Relaxed structures from a DFT study of the etch step (*O)SiF3 + H2O(g) → *OH + SiF3(OH)(g) (H2O breaking the last Si-O back bond; once the site has reacted with 2 HF) on amorphous SiO2 with 4.1 OH per nm²

They can include metastable forms and reference structures, such as a clean host or a free molecule. Learned potentials proposed many of the starting structures, and made any amorphous part.

A slab (FH11O59Si29), relaxed in r2SCAN+rVV10 with the first 34 atoms held:
100
Lattice="12.0481 0 0 -0.1842 12.0409 0 0 0 22.5" pbc="T T F"
H 6.495 8.504 6
H 1.397 2.37 6.221
H 5.891 4.253 6.189
H 11.44 11.547 6.236
O 0.269 11.591 6.618
O 0.771 2.226 6.933
O 8.161 3.645 7.092
H 10.633 4.226 7.212
Si 6.606 3.958 7.436
Si 6.571 8.685 7.449
Si 0.771 0.764 7.654
O 7.192 10.182 7.744
H 2.94 4.14 7.884
Si 9.444 3.98 8.027
O 5.941 2.668 8.148
O 7.549 7.546 8.092
O 5.076 8.57 8.086
O 2.237 0.405 8.21
O 6.488 5.182 8.481
O 9.145 0.083 8.704
O 11.695 0.874 8.784
O 9.067 5.368 8.81
O 3.884 10.753 8.875
O 9.703 2.679 8.951
Si 7.654 6.183 8.968
Si 7.948 10.878 9.001
Si 3.326 0.06 9.347
Si 10.2 1.178 9.301
Si 4.285 9.267 9.312
O 8.806 9.659 9.647
O 2.968 8.441 9.835
O 6.863 11.426 10.101
O 5.329 9.28 10.562
O 2.308 11.819 10.685
Si 3.013 4.295 9.331
O 3.005 5.891 9.462
O 4.471 1.165 9.66
Si 5.366 2.516 9.67
O 4.384 3.749 9.986
O 1.806 3.594 10.157
O 7.321 6.42 10.536
Si 2.85 7.021 10.573
O 6.528 2.626 10.813
O 10.35 1.093 10.902
Si 9.2 9.474 11.214
O 1.409 6.791 11.288
O 10.688 9.993 11.495
O 11.728 3.274 11.552
O 4.136 7.028 11.576
Si 1.296 3.309 11.672
O 9.002 7.961 11.716
Si 7.109 11.49 11.704
O 9.044 3.179 11.777
Si 10.452 2.359 11.916
Si 4.959 8.402 11.91
O 7.962 0.862 12.035
Si 7.61 2.435 12.012
Si 7.654 7.087 11.964
Si 2.014 0.284 12.142
O 8.185 10.364 12.103
O 1.952 1.916 12.217
O 0.338 11.784 12.372
O 6.406 8 12.49
O 1.687 4.572 12.647
O 5.867 11.314 12.725
Si 1.181 6.119 12.751
O 3.96 9.256 12.845
Si 11.433 10.572 12.806
O 7.939 6.055 13.171
O 11.708 6.147 13.35
O 0.242 9.311 13.346
O 2.772 11.627 13.267
O 10.725 1.818 13.404
O 7.14 2.757 13.528
O 1.962 7.169 13.729
O 10.372 11.209 13.878
Si 3.376 10.281 13.955
Si 1.183 8.464 14.364
Si 5.96 11.271 14.377
Si 10.311 0.688 14.474
H 8.022 10.412 14.486
Si 8.233 6.47 14.725
O 8.75 0.918 14.808
Si 11.2 6.65 14.818
O 9.699 7.194 14.758
O 6.232 0.722 14.946
Si 7.394 1.84 14.874
O 2.286 9.508 14.884
O 7.144 10.257 14.854
O 4.583 10.665 14.936
H 7.029 8.349 15.14
O 7.113 7.41 15.371
O 0.143 7.789 15.421
O 8.338 5.109 15.616
O 11.265 0.932 15.753
F 11.22 5.401 15.797
H 9.19 4.949 16.037
H 7.508 3.688 16.066
O 7.328 2.739 16.189
H 11.145 0.413 16.549

A slab (FH11O59Si29), relaxed in r2SCAN+rVV10 with the first 34 atoms held:
100
Lattice="12.0481 0 0 -0.1842 12.0409 0 0 0 25" pbc="T T F"
H 6.495 8.504 6
H 1.397 2.37 6.221
H 5.891 4.253 6.189
H 11.44 11.547 6.235
O 0.269 11.591 6.618
O 0.771 2.226 6.933
O 8.161 3.645 7.092
H 10.633 4.226 7.212
Si 6.606 3.958 7.436
Si 6.571 8.685 7.449
Si 0.771 0.764 7.654
O 7.192 10.182 7.744
H 2.94 4.14 7.884
Si 9.444 3.98 8.027
O 5.941 2.668 8.148
O 7.549 7.546 8.092
O 5.076 8.57 8.086
O 2.237 0.405 8.21
O 6.488 5.182 8.481
O 9.145 0.083 8.704
O 11.695 0.874 8.784
O 9.067 5.368 8.81
O 3.884 10.753 8.875
O 9.703 2.679 8.951
Si 7.654 6.183 8.968
Si 7.948 10.878 9.001
Si 3.326 0.06 9.347
Si 10.2 1.178 9.301
Si 4.285 9.267 9.312
O 8.806 9.659 9.647
O 2.968 8.441 9.835
O 6.863 11.426 10.101
O 5.329 9.28 10.562
O 2.308 11.819 10.685
Si 3.013 4.295 9.331
O 3.005 5.891 9.462
O 4.471 1.165 9.66
Si 5.366 2.516 9.67
O 4.385 3.749 9.986
O 1.806 3.593 10.158
O 7.321 6.419 10.537
Si 2.85 7.021 10.574
O 6.528 2.626 10.813
O 10.35 1.092 10.901
Si 9.2 9.474 11.214
O 1.408 6.792 11.288
O 10.688 9.991 11.494
O 11.729 3.274 11.551
O 4.135 7.029 11.576
Si 1.297 3.31 11.672
O 9.001 7.961 11.716
Si 7.109 11.49 11.704
O 9.044 3.179 11.775
Si 10.453 2.359 11.916
Si 4.959 8.403 11.91
O 7.962 0.862 12.036
Si 7.61 2.435 12.012
Si 7.653 7.086 11.964
Si 2.014 0.284 12.142
O 8.185 10.364 12.102
O 1.952 1.916 12.217
O 0.338 11.785 12.371
O 6.406 8 12.49
O 1.686 4.573 12.647
O 5.867 11.314 12.724
Si 1.181 6.12 12.752
O 3.961 9.257 12.846
Si 11.433 10.573 12.805
O 7.938 6.055 13.172
O 0.243 9.313 13.347
O 2.771 11.627 13.267
O 10.725 1.819 13.403
O 11.708 6.147 13.351
O 7.143 2.758 13.527
O 1.962 7.17 13.73
O 10.37 11.209 13.876
Si 3.377 10.282 13.955
Si 1.184 8.465 14.365
Si 5.96 11.273 14.376
Si 10.313 0.689 14.473
H 8.023 10.414 14.487
Si 8.233 6.473 14.725
O 8.753 0.92 14.811
Si 11.199 6.653 14.818
O 9.699 7.2 14.756
O 6.234 0.724 14.944
Si 7.396 1.842 14.874
O 2.288 9.509 14.885
O 7.144 10.258 14.853
O 4.583 10.669 14.936
H 7.032 8.355 15.137
O 7.114 7.416 15.368
O 0.143 7.791 15.421
O 8.343 5.114 15.617
O 11.271 0.928 15.75
F 11.214 5.407 15.8
H 9.192 4.966 16.047
H 7.515 3.69 16.065
O 7.328 2.742 16.188
H 11.155 0.402 16.542

A slab (F2H12O59Si29), relaxed in r2SCAN+rVV10 with the first 34 atoms held:
102
Lattice="12.0481 0 0 -0.1842 12.0409 0 0 0 25" pbc="T T F"
H 6.495 8.504 6
H 1.397 2.37 6.221
H 5.891 4.253 6.189
H 11.44 11.547 6.235
O 0.269 11.591 6.618
O 0.771 2.226 6.933
O 8.161 3.645 7.092
H 10.633 4.226 7.212
Si 6.606 3.958 7.436
Si 6.571 8.685 7.449
Si 0.771 0.764 7.654
O 7.192 10.182 7.744
H 2.94 4.14 7.884
Si 9.444 3.98 8.027
O 5.941 2.668 8.148
O 7.549 7.546 8.092
O 5.076 8.57 8.086
O 2.237 0.405 8.21
O 6.488 5.182 8.481
O 9.145 0.083 8.704
O 11.695 0.874 8.784
O 9.067 5.368 8.81
O 3.884 10.753 8.875
O 9.703 2.679 8.951
Si 7.654 6.183 8.968
Si 7.948 10.878 9.001
Si 3.326 0.06 9.347
Si 10.2 1.178 9.301
Si 4.285 9.267 9.312
O 8.806 9.659 9.647
O 2.968 8.441 9.835
O 6.863 11.426 10.101
O 5.329 9.28 10.562
O 2.308 11.819 10.685
Si 2.993 4.288 9.336
O 2.931 5.879 9.501
O 4.46 1.171 9.654
Si 5.35 2.52 9.659
O 4.378 3.761 9.976
O 1.804 3.558 10.161
O 7.372 6.442 10.542
Si 2.902 7.031 10.599
O 6.509 2.614 10.792
O 10.288 1.041 10.902
Si 9.189 9.509 11.212
O 1.519 6.942 11.408
O 11.687 3.177 11.455
O 4.241 6.99 11.522
O 10.648 10.098 11.471
O 9.002 3.162 11.736
Si 1.239 3.276 11.656
O 9.092 7.974 11.71
Si 7.064 11.477 11.72
Si 10.397 2.326 11.889
Si 5.03 8.371 11.905
Si 7.569 2.431 12.002
Si 7.744 7.086 11.972
Si 1.991 0.265 12.142
O 7.904 0.854 12.083
O 8.125 10.329 12.099
O 1.928 1.904 12.232
H 10.791 6.722 12.207
O 0.312 11.789 12.404
O 11.316 5.948 12.452
O 6.472 7.952 12.509
O 1.485 4.579 12.629
Si 0.876 6.1 12.629
O 5.814 11.296 12.73
Si 11.321 10.652 12.832
O 3.999 9.158 12.859
O 8.152 6.032 13.111
O 2.731 11.538 13.229
O 10.662 1.877 13.405
O -0.047 9.321 13.449
O 7.07 2.827 13.487
H 10.443 4.517 13.939
Si 3.322 10.185 13.917
O 10.252 11.326 13.855
O 1.212 6.982 13.953
Si 5.871 11.307 14.396
Si 10.211 0.774 14.501
Si 0.86 8.478 14.49
O 9.779 4.555 14.637
Si 8.851 5.874 14.567
O 2.197 9.35 14.739
H 7.963 10.557 14.846
O 6.13 0.795 14.895
O 8.668 1.066 14.858
Si 7.279 1.934 14.857
O 9.692 7.238 14.895
O 4.482 10.667 14.919
O 7.034 10.342 14.959
O 7.733 5.593 15.719
O 11.161 0.824 15.802
O -0.044 8.283 15.823
H 7.078 6.265 15.919
O 7.161 2.876 16.142
H 7.343 3.825 16.057
Si 10.429 8.06 16.071
F 9.718 9.459 16.185
H 11.027 1.526 16.442
F 10.244 7.321 17.441

A slab (F2H12O59Si29), relaxed in r2SCAN+rVV10 with the first 34 atoms held:
102
Lattice="12.0481 0 0 -0.1842 12.0409 0 0 0 25" pbc="T T F"
H 6.495 8.504 6
H 1.397 2.37 6.221
H 5.891 4.253 6.189
H 11.44 11.547 6.235
O 0.269 11.591 6.618
O 0.771 2.226 6.933
O 8.161 3.645 7.092
H 10.633 4.226 7.212
Si 6.606 3.958 7.436
Si 6.571 8.685 7.449
Si 0.771 0.764 7.654
O 7.192 10.182 7.744
H 2.94 4.14 7.884
Si 9.444 3.98 8.027
O 5.941 2.668 8.148
O 7.549 7.546 8.092
O 5.076 8.57 8.086
O 2.237 0.405 8.21
O 6.488 5.182 8.481
O 9.145 0.083 8.704
O 11.695 0.874 8.784
O 9.067 5.368 8.81
O 3.884 10.753 8.875
O 9.703 2.679 8.951
Si 7.654 6.183 8.968
Si 7.948 10.878 9.001
Si 3.326 0.06 9.347
Si 10.2 1.178 9.301
Si 4.285 9.267 9.312
O 8.806 9.659 9.647
O 2.968 8.441 9.835
O 6.863 11.426 10.101
O 5.329 9.28 10.562
O 2.308 11.819 10.685
Si 2.986 4.282 9.337
O 2.903 5.871 9.512
O 4.459 1.172 9.655
Si 5.347 2.523 9.659
O 4.378 3.766 9.974
O 1.807 3.53 10.157
O 7.375 6.441 10.542
Si 2.907 7.032 10.603
O 6.505 2.616 10.797
O 10.283 1.038 10.903
Si 9.19 9.5 11.209
O 1.538 6.964 11.434
O 11.693 3.165 11.465
O 4.259 6.981 11.504
O 10.652 10.091 11.458
O 9.006 3.152 11.74
Si 1.246 3.265 11.657
O 9.096 7.969 11.71
Si 7.063 11.468 11.716
Si 10.402 2.317 11.897
Si 5.039 8.362 11.902
Si 7.571 2.43 11.998
Si 7.749 7.075 11.981
Si 1.988 0.255 12.145
O 7.89 0.849 12.097
O 8.132 10.33 12.099
O 1.93 1.894 12.242
H 10.788 6.711 12.205
O 11.327 5.933 12.402
O 0.307 11.782 12.41
O 6.483 7.959 12.502
O 1.498 4.577 12.614
Si 0.879 6.095 12.625
O 5.809 11.278 12.72
Si 11.319 10.635 12.822
O 3.999 9.142 12.856
O 8.16 6.022 13.109
O 2.724 11.517 13.228
O 10.666 1.855 13.41
O -0.048 9.309 13.442
O 7.081 2.82 13.495
H 10.481 4.634 13.828
O 10.231 11.296 13.841
Si 3.314 10.161 13.914
O 1.182 6.96 13.968
Si 5.864 11.273 14.381
Si 10.225 0.751 14.494
Si 0.845 8.462 14.494
O 9.846 4.586 14.553
Si 8.845 5.859 14.586
O 2.188 9.331 14.737
H 7.953 10.439 14.682
Si 7.292 1.886 14.819
O 6.127 0.77 14.884
O 8.678 1.035 14.876
O 9.676 7.246 14.901
O 4.472 10.655 14.917
O 7.037 10.333 14.952
O 7.753 5.672 15.744
O 11.192 0.914 15.774
O -0.06 8.295 15.827
H 7.437 4.768 15.902
O 7.169 2.933 16.057
Si 10.409 8.057 16.076
F 9.734 9.482 16.196
H 11.176 0.236 16.452
H 7.236 2.586 16.949
F 10.242 7.345 17.461

A slab (F2H12O59Si29), relaxed in r2SCAN+rVV10 with the first 34 atoms held:
102
Lattice="12.0481 0 0 -0.1842 12.0409 0 0 0 25" pbc="T T F"
H 6.495 8.504 6
H 1.397 2.37 6.221
H 5.891 4.253 6.189
H 11.44 11.547 6.235
O 0.269 11.591 6.618
O 0.771 2.226 6.933
O 8.161 3.645 7.092
H 10.633 4.226 7.212
Si 6.606 3.958 7.436
Si 6.571 8.685 7.449
Si 0.771 0.764 7.654
O 7.192 10.182 7.744
H 2.94 4.14 7.884
Si 9.444 3.98 8.027
O 5.941 2.668 8.148
O 7.549 7.546 8.092
O 5.076 8.57 8.086
O 2.237 0.405 8.21
O 6.488 5.182 8.481
O 9.145 0.083 8.704
O 11.695 0.874 8.784
O 9.067 5.368 8.81
O 3.884 10.753 8.875
O 9.703 2.679 8.951
Si 7.654 6.183 8.968
Si 7.948 10.878 9.001
Si 3.326 0.06 9.347
Si 10.2 1.178 9.301
Si 4.285 9.267 9.312
O 8.806 9.659 9.647
O 2.968 8.441 9.835
O 6.863 11.426 10.101
O 5.329 9.28 10.562
O 2.308 11.819 10.685
Si 2.993 4.288 9.336
O 2.935 5.879 9.499
O 4.46 1.171 9.654
Si 5.35 2.52 9.66
O 4.378 3.76 9.977
O 1.804 3.56 10.161
O 7.37 6.443 10.541
Si 2.902 7.03 10.598
O 6.509 2.615 10.793
O 10.288 1.041 10.902
Si 9.188 9.509 11.212
O 1.517 6.938 11.403
O 11.688 3.178 11.456
O 4.239 6.991 11.524
O 10.648 10.096 11.472
O 9.004 3.163 11.737
Si 1.24 3.276 11.656
O 9.091 7.974 11.711
Si 7.064 11.477 11.72
Si 10.398 2.325 11.89
Si 5.028 8.372 11.905
Si 7.57 2.432 12.002
Si 7.742 7.087 11.972
Si 1.99 0.266 12.142
O 7.904 0.854 12.084
O 8.125 10.33 12.099
O 1.929 1.905 12.232
H 10.791 6.72 12.214
O 0.31 11.791 12.401
O 11.318 5.946 12.458
O 6.47 7.952 12.51
O 1.487 4.578 12.631
Si 0.879 6.1 12.629
O 5.813 11.297 12.729
Si 11.323 10.651 12.831
O 3.999 9.16 12.859
O 8.147 6.03 13.11
O 2.728 11.538 13.23
O 10.664 1.874 13.405
O -0.041 9.322 13.445
O 7.073 2.829 13.487
H 10.457 4.528 13.945
Si 3.321 10.187 13.918
O 10.255 11.324 13.856
O 1.219 6.984 13.951
Si 5.871 11.308 14.395
Si 10.212 0.772 14.501
Si 0.863 8.479 14.489
O 9.78 4.551 14.631
Si 8.851 5.869 14.563
O 2.199 9.351 14.743
H 7.963 10.558 14.847
O 6.131 0.797 14.893
O 8.67 1.064 14.858
Si 7.282 1.934 14.857
O 9.697 7.231 14.887
O 4.482 10.67 14.919
O 7.033 10.342 14.956
O 7.736 5.591 15.718
O 11.162 0.823 15.802
O -0.044 8.281 15.819
H 7.044 6.238 15.868
O 7.164 2.873 16.143
H 7.353 3.821 16.061
Si 10.43 8.051 16.067
F 9.715 9.448 16.19
H 11.021 1.519 16.447
F 10.251 7.305 17.434

A slab (F3H13O59Si29), relaxed in r2SCAN+rVV10 with the first 34 atoms held:
104
Lattice="12.0481 0 0 -0.1842 12.0409 0 0 0 25" pbc="T T F"
H 6.495 8.504 6
H 1.397 2.37 6.221
H 5.891 4.253 6.189
H 11.44 11.547 6.235
O 0.269 11.591 6.618
O 0.771 2.226 6.933
O 8.161 3.645 7.092
H 10.633 4.226 7.212
Si 6.606 3.958 7.436
Si 6.571 8.685 7.449
Si 0.771 0.764 7.654
O 7.192 10.182 7.744
H 2.94 4.14 7.884
Si 9.444 3.98 8.027
O 5.941 2.668 8.148
O 7.549 7.546 8.092
O 5.076 8.57 8.086
O 2.237 0.405 8.21
O 6.488 5.182 8.481
O 9.145 0.083 8.704
O 11.695 0.874 8.784
O 9.067 5.368 8.81
O 3.884 10.753 8.875
O 9.703 2.679 8.951
Si 7.654 6.183 8.968
Si 7.948 10.878 9.001
Si 3.326 0.06 9.347
Si 10.2 1.178 9.301
Si 4.285 9.267 9.312
O 8.806 9.659 9.647
O 2.968 8.441 9.835
O 6.863 11.426 10.101
O 5.329 9.28 10.562
O 2.308 11.819 10.685
Si 2.973 4.278 9.342
O 2.861 5.863 9.536
O 4.457 1.175 9.654
Si 5.347 2.525 9.659
O 4.369 3.765 9.974
O 1.792 3.513 10.158
O 7.327 6.391 10.54
Si 2.895 7.036 10.616
O 6.514 2.618 10.785
O 10.335 1.076 10.905
Si 9.184 9.465 11.215
O 11.669 3.275 11.511
O 1.552 6.976 11.493
O 4.253 6.98 11.504
O 10.658 10.001 11.526
Si 1.246 3.275 11.669
O 9.021 7.935 11.669
Si 7.091 11.478 11.713
O 9.008 3.176 11.76
Si 10.407 2.344 11.913
Si 5.022 8.369 11.892
O 7.944 0.857 12.049
Si 7.572 2.428 11.996
H 10.973 5.325 11.997
Si 7.69 7.054 11.964
Si 1.98 0.235 12.15
O 8.146 10.331 12.096
O 1.863 1.875 12.241
O 0.326 11.7 12.429
O 6.458 7.98 12.497
O 1.569 4.581 12.615
O 11.357 6.006 12.559
Si 0.928 6.095 12.697
O 5.845 11.321 12.732
O 3.989 9.175 12.817
Si 11.313 10.585 12.883
O 8.016 6.025 13.161
O 2.764 11.561 13.236
O 10.686 1.871 13.418
O 7.045 2.783 13.477
O -0.077 9.308 13.609
H 10.428 6.928 13.763
O 10.225 11.317 13.848
Si 3.349 10.191 13.9
O 1.173 6.966 14.043
Si 5.904 11.291 14.39
Si 10.219 0.759 14.5
O 9.905 7.284 14.506
Si 0.898 8.479 14.59
Si 8.478 6.517 14.665
O 2.249 9.348 14.722
H 8.019 10.582 14.755
O 6.156 0.759 14.942
O 8.682 1.076 14.858
Si 7.277 1.922 14.86
O 7.104 10.324 14.913
O 4.53 10.629 14.903
H 7.295 8.396 15.19
O 7.416 7.461 15.412
O 8.626 5.144 15.553
O 11.168 0.784 15.804
H 7.537 3.79 15.972
O 7.16 2.902 16.115
O 0.234 8.35 16.054
F 9.899 9.461 16.326
H 9.101 5.304 16.376
H 10.978 1.397 16.516
Si 10.972 8.501 16.947
F 10.313 7.109 17.275
F 11.382 9.113 18.329

A slab (F3H13O59Si29), relaxed in r2SCAN+rVV10 with the first 34 atoms held:
104
Lattice="12.0481 0 0 -0.1842 12.0409 0 0 0 25" pbc="T T F"
H 6.495 8.504 6
H 1.397 2.37 6.221
H 5.891 4.253 6.189
H 11.44 11.547 6.235
O 0.269 11.591 6.618
O 0.771 2.226 6.933
O 8.161 3.645 7.092
H 10.633 4.226 7.212
Si 6.606 3.958 7.436
Si 6.571 8.685 7.449
Si 0.771 0.764 7.654
O 7.192 10.182 7.744
H 2.94 4.14 7.884
Si 9.444 3.98 8.027
O 5.941 2.668 8.148
O 7.549 7.546 8.092
O 5.076 8.57 8.086
O 2.237 0.405 8.21
O 6.488 5.182 8.481
O 9.145 0.083 8.704
O 11.695 0.874 8.784
O 9.067 5.368 8.81
O 3.884 10.753 8.875
O 9.703 2.679 8.951
Si 7.654 6.183 8.968
Si 7.948 10.878 9.001
Si 3.326 0.06 9.347
Si 10.2 1.178 9.301
Si 4.285 9.267 9.312
O 8.806 9.659 9.647
O 2.968 8.441 9.835
O 6.863 11.426 10.101
O 5.329 9.28 10.562
O 2.308 11.819 10.685
Si 2.982 4.285 9.342
O 2.881 5.872 9.529
O 4.454 1.176 9.652
Si 5.345 2.524 9.659
O 4.378 3.772 9.97
O 1.809 3.533 10.171
O 7.317 6.446 10.523
Si 2.897 7.037 10.615
O 6.495 2.607 10.802
O 10.3 1.057 10.905
Si 9.19 9.471 11.213
O 11.671 3.213 11.449
O 1.538 6.982 11.47
O 4.251 6.986 11.514
O 10.664 10.012 11.518
O 8.986 3.169 11.728
Si 1.222 3.28 11.663
O 9.059 7.929 11.695
Si 7.085 11.467 11.717
Si 10.389 2.352 11.888
Si 5.024 8.374 11.896
Si 7.564 2.424 12.003
Si 7.692 7.063 11.959
O 7.915 0.848 12.079
O 8.144 10.32 12.092
Si 1.992 0.25 12.151
O 1.868 1.886 12.243
H 10.816 6.756 12.195
O 0.354 11.68 12.448
O 11.328 5.989 12.49
O 6.465 7.987 12.513
O 1.487 4.588 12.632
Si 0.893 6.116 12.675
O 5.843 11.278 12.739
O 3.984 9.171 12.823
Si 11.316 10.587 12.885
O 7.993 5.956 13.078
O 2.797 11.587 13.229
O 10.649 1.897 13.405
O 7.074 2.795 13.498
O -0.126 9.268 13.597
Si 3.349 10.206 13.893
O 10.243 11.33 13.852
O 1.208 6.972 14.025
H 10.463 5.411 14.064
Si 5.908 11.282 14.397
Si 10.234 0.777 14.493
Si 8.5 6.193 14.619
Si 0.89 8.474 14.57
O 2.215 9.387 14.698
O 9.871 5.373 14.833
H 8.029 8.434 14.85
O 6.165 0.758 14.926
O 8.69 1.041 14.882
Si 7.301 1.913 14.868
O 8.739 7.777 14.893
O 7.125 10.344 14.938
O 4.532 10.616 14.907
H 7.993 10.759 15.002
O 7.36 5.582 15.628
O 11.21 0.828 15.777
H 7.236 3.842 15.971
O 0.209 8.317 16.024
O 7.217 2.881 16.134
H 11.153 1.578 16.372
H 7.221 6.07 16.443
F 10.159 9.827 16.481
Si 11.127 8.739 17.064
F 10.286 7.498 17.513
F 11.795 9.341 18.346

A slab (F3H13O59Si29), relaxed in r2SCAN+rVV10 with the first 34 atoms held:
104
Lattice="12.0481 0 0 -0.1842 12.0409 0 0 0 25" pbc="T T F"
H 6.495 8.504 6
H 1.397 2.37 6.221
H 5.891 4.253 6.189
H 11.44 11.547 6.235
O 0.269 11.591 6.618
O 0.771 2.226 6.933
O 8.161 3.645 7.092
H 10.633 4.226 7.212
Si 6.606 3.958 7.436
Si 6.571 8.685 7.449
Si 0.771 0.764 7.654
O 7.192 10.182 7.744
H 2.94 4.14 7.884
Si 9.444 3.98 8.027
O 5.941 2.668 8.148
O 7.549 7.546 8.092
O 5.076 8.57 8.086
O 2.237 0.405 8.21
O 6.488 5.182 8.481
O 9.145 0.083 8.704
O 11.695 0.874 8.784
O 9.067 5.368 8.81
O 3.884 10.753 8.875
O 9.703 2.679 8.951
Si 7.654 6.183 8.968
Si 7.948 10.878 9.001
Si 3.326 0.06 9.347
Si 10.2 1.178 9.301
Si 4.285 9.267 9.312
O 8.806 9.659 9.647
O 2.968 8.441 9.835
O 6.863 11.426 10.101
O 5.329 9.28 10.562
O 2.308 11.819 10.685
Si 2.985 4.282 9.341
O 2.883 5.87 9.527
O 4.454 1.176 9.653
Si 5.347 2.523 9.659
O 4.381 3.771 9.971
O 1.814 3.527 10.169
O 7.323 6.436 10.529
Si 2.899 7.036 10.611
O 6.503 2.605 10.795
O 10.305 1.057 10.905
Si 9.187 9.47 11.214
O 11.674 3.213 11.443
O 1.539 6.984 11.463
O 4.252 6.984 11.511
O 10.663 10.004 11.527
O 8.993 3.167 11.74
Si 1.224 3.277 11.661
O 9.06 7.927 11.69
Si 7.082 11.471 11.714
Si 10.397 2.35 11.892
Si 5.026 8.371 11.894
Si 7.568 2.422 12
Si 7.697 7.059 11.964
O 7.924 0.847 12.073
O 8.135 10.316 12.091
Si 1.988 0.245 12.152
O 1.861 1.881 12.241
H 10.821 6.751 12.161
O 11.33 5.988 12.468
O 6.466 7.984 12.51
O 0.353 11.667 12.464
O 1.492 4.588 12.623
Si 0.894 6.113 12.662
O 5.834 11.298 12.73
O 3.99 9.17 12.823
Si 11.301 10.586 12.897
O 8.007 5.974 13.103
O 2.8 11.586 13.227
O 10.675 1.895 13.406
O 7.064 2.794 13.488
O 11.898 9.275 13.637
O 10.205 11.329 13.843
Si 3.354 10.206 13.89
O 1.202 6.972 14.012
H 10.497 5.525 14.072
Si 5.902 11.295 14.388
Si 10.229 0.789 14.49
Si 8.515 6.266 14.637
Si 0.894 8.468 14.57
O 2.215 9.387 14.689
H 8.018 10.697 14.759
O 6.154 0.767 14.927
O 8.68 1.048 14.859
Si 7.293 1.921 14.864
O 9.929 5.532 14.859
O 8.676 7.866 14.885
H 7.922 8.474 14.861
O 7.128 10.355 14.907
O 4.534 10.618 14.907
O 7.402 5.617 15.652
O 11.213 0.95 15.757
H 7.253 3.854 15.96
O 0.254 8.29 16.044
O 7.201 2.895 16.124
H 11.132 0.314 16.47
H 7.321 6.047 16.507
F 10.49 10.065 16.664
Si 11.263 8.775 17.142
F 10.222 7.669 17.501
F -0.03 9.168 18.456

A slab (F3H13O59Si29), relaxed in r2SCAN+rVV10 with the first 34 atoms held:
104
Lattice="12.0481 0 0 -0.1842 12.0409 0 0 0 27.5" pbc="T T F"
H 6.495 8.504 6
H 1.397 2.37 6.221
H 5.891 4.253 6.189
H 11.44 11.547 6.235
O 0.269 11.591 6.618
O 0.771 2.226 6.933
O 8.161 3.645 7.092
H 10.633 4.226 7.212
Si 6.606 3.958 7.436
Si 6.571 8.685 7.449
Si 0.771 0.764 7.654
O 7.192 10.182 7.743
H 2.94 4.14 7.884
Si 9.444 3.98 8.027
O 5.941 2.668 8.148
O 7.549 7.546 8.092
O 5.076 8.57 8.086
O 2.237 0.405 8.21
O 6.488 5.182 8.481
O 9.145 0.083 8.704
O 11.695 0.874 8.784
O 9.067 5.368 8.81
O 3.884 10.753 8.875
O 9.703 2.679 8.951
Si 7.654 6.183 8.968
Si 7.948 10.878 9
Si 3.326 0.06 9.347
Si 10.2 1.178 9.301
Si 4.285 9.267 9.312
O 8.806 9.659 9.647
O 2.968 8.441 9.835
O 6.863 11.426 10.101
O 5.329 9.28 10.562
O 2.308 11.819 10.685
Si 2.981 4.285 9.342
O 2.88 5.872 9.53
O 4.454 1.176 9.652
Si 5.345 2.525 9.659
O 4.378 3.772 9.969
O 1.81 3.533 10.172
O 7.315 6.447 10.522
Si 2.897 7.038 10.616
O 6.495 2.606 10.802
O 10.3 1.057 10.905
Si 9.19 9.47 11.213
O 11.671 3.213 11.449
O 1.539 6.984 11.473
O 4.252 6.986 11.514
O 10.664 10.01 11.52
O 8.986 3.169 11.73
Si 1.222 3.28 11.664
O 9.058 7.928 11.694
Si 7.084 11.467 11.717
Si 10.39 2.352 11.888
Si 5.025 8.374 11.896
Si 7.564 2.423 12.003
Si 7.692 7.062 11.958
O 7.917 0.848 12.079
O 8.144 10.319 12.091
Si 1.992 0.25 12.151
O 1.867 1.886 12.243
H 10.814 6.757 12.201
O 0.354 11.679 12.449
O 11.327 5.988 12.486
O 6.465 7.986 12.514
O 1.486 4.588 12.632
Si 0.892 6.117 12.675
O 5.843 11.28 12.739
O 3.985 9.172 12.823
Si 11.314 10.588 12.886
O 7.992 5.951 13.073
O 2.798 11.587 13.229
O 10.652 1.898 13.405
O 7.074 2.796 13.497
O -0.129 9.27 13.602
Si 3.35 10.206 13.893
O 10.241 11.332 13.851
O 1.203 6.973 14.026
H 10.459 5.379 14.06
Si 5.91 11.283 14.398
Si 10.235 0.779 14.493
Si 8.504 6.18 14.613
Si 0.889 8.476 14.573
O 2.216 9.386 14.697
O 9.863 5.34 14.825
H 8.057 8.423 14.844
O 6.166 0.759 14.927
O 8.692 1.048 14.883
Si 7.301 1.916 14.869
O 8.765 7.763 14.881
O 7.128 10.345 14.936
O 4.533 10.616 14.908
H 7.997 10.759 14.993
O 7.358 5.588 15.624
O 11.211 0.826 15.777
H 7.23 3.845 15.971
O 0.214 8.321 16.03
O 7.214 2.884 16.134
H 11.157 1.573 16.375
H 7.23 6.076 16.441
F 10.145 9.804 16.484
Si 11.11 8.709 17.059
F 10.273 7.451 17.467
F 11.751 9.287 18.366
